Relaxed structures: Fm-3m Ag(100) on P-3m1 SrZn2P2(0001)

5 cells of Ag(100) on 3 of SrZn2P2(0001), with [001] along [11-20]; the film is strained by +3.5% and −0.4% in the plane and −2.0% along its normal. The learned potential PET-MAD placed the film on the substrate, for up to three pairs of terminations. DFT then relaxed up to 6 Å on each side of the interface, with the rest of the substrate held and the rest of the film rigid, and the same atoms of each slab alone.

The interface (Ag30P24Sr12Zn24), relaxed in r2SCAN+rVV10:
90
Lattice="4.0681 0 0 -2.034 10.5691 0 0 0 51.84" pbc="T T F"
Zn 2.032 1.176 6.813
Zn -0.002 4.699 6.813
Zn 2.032 8.222 6.813
P -0.003 2.349 7.16
P 2.031 5.872 7.16
P -0.003 9.395 7.16
Sr 4.066 0.001 9.226
Sr 2.032 3.524 9.226
Sr -0.002 7.047 9.226
P 2.033 1.174 11.162
P -0.001 4.697 11.162
P 2.033 8.22 11.162
Zn 0 2.349 11.825
Zn 2.034 5.872 11.825
Zn 0 9.395 11.825
Zn 2.034 1.174 13.668
Zn 0 4.697 13.668
Zn 2.034 8.22 13.668
P 0 2.349 14.335
P 2.034 5.872 14.335
P 0 9.395 14.335
Sr 0 0 16.286
Sr 2.034 3.523 16.286
Sr 0 7.046 16.286
P 2.034 1.174 18.237
P 0 4.697 18.237
P 2.034 8.22 18.237
Zn 0 2.349 18.904
Zn 2.034 5.872 18.904
Zn 0 9.395 18.904
Zn 2.034 1.174 20.747
Zn 0 4.697 20.747
Zn 2.034 8.22 20.747
P 0 2.349 21.414
P 2.034 5.872 21.414
P 0 9.395 21.414
Sr 0 0 23.365
Sr 2.034 3.523 23.365
Sr 0 7.046 23.365
P 2.034 1.174 25.317
P 0 4.697 25.317
P 2.034 8.22 25.317
Zn 0 2.349 25.983
Zn 2.034 5.872 25.983
Zn 0 9.395 25.983
Zn 2.034 1.174 27.826
Zn 0 4.697 27.826
Zn 2.034 8.22 27.826
P 0.002 2.348 28.491
P 2.039 5.869 28.492
P -0.006 9.392 28.49
Sr 2.043 3.519 30.433
Sr 0.017 7.039 30.426
Sr 2.008 10.566 30.426
P 1.955 1.17 32.449
P 2.051 8.224 32.432
P 0.062 4.695 32.477
Zn -0.011 9.389 32.949
Zn -0.106 2.334 32.957
Zn 2.156 5.881 32.96
Ag 3.139 3.834 35.044
Ag -1.043 7.967 35.026
Ag 1.213 1.625 35.081
Ag 0.998 5.891 35.228
Ag 1.135 10.127 35.168
Ag 3.208 1.696 37.069
Ag 1.118 3.739 37.089
Ag -1.014 5.901 37.13
Ag 1.019 8.012 37.102
Ag -0.916 10.104 37.105
Ag 1.117 1.647 39.09
Ag 3.132 3.776 39.093
Ag 1.062 5.885 39.092
Ag -0.97 8.009 39.105
Ag 1.1 10.134 39.081
Ag 3.122 1.663 41.097
Ag 1.088 3.776 41.097
Ag -0.946 5.89 41.097
Ag 1.088 8.004 41.097
Ag -0.946 10.118 41.097
Ag 1.085 1.66 43.107
Ag 3.119 3.774 43.107
Ag 1.085 5.888 43.107
Ag -0.949 8.001 43.107
Ag 1.085 10.115 43.107
Ag 3.117 1.662 45.068
Ag 1.083 3.776 45.068
Ag -0.951 5.889 45.068
Ag 1.083 8.003 45.068
Ag -0.951 10.117 45.068

The strained slab of Fm-3m Ag(100) alone (Ag30), relaxed in r2SCAN+rVV10:
30
Lattice="4.0681 0 0 -2.034 10.5691 0 0 0 23.04" pbc="T T F"
Ag 1.087 1.659 6.585
Ag 3.121 3.773 6.585
Ag 1.087 5.887 6.585
Ag -0.947 8.001 6.585
Ag 1.087 10.114 6.585
Ag 3.122 1.659 8.536
Ag 1.088 3.773 8.536
Ag -0.946 5.886 8.536
Ag 1.088 8 8.536
Ag -0.946 10.114 8.536
Ag 1.089 1.659 10.513
Ag 3.123 3.772 10.513
Ag 1.089 5.886 10.513
Ag -0.945 8 10.513
Ag 1.089 10.114 10.513
Ag 3.124 1.659 12.52
Ag 1.09 3.772 12.52
Ag -0.944 5.886 12.52
Ag 1.09 8 12.52
Ag -0.944 10.114 12.52
Ag 1.087 1.656 14.53
Ag 3.121 3.77 14.53
Ag 1.087 5.884 14.53
Ag -0.947 7.997 14.53
Ag 1.087 10.111 14.53
Ag 3.119 1.658 16.491
Ag 1.085 3.772 16.491
Ag -0.949 5.886 16.491
Ag 1.085 7.999 16.491
Ag -0.949 10.113 16.491
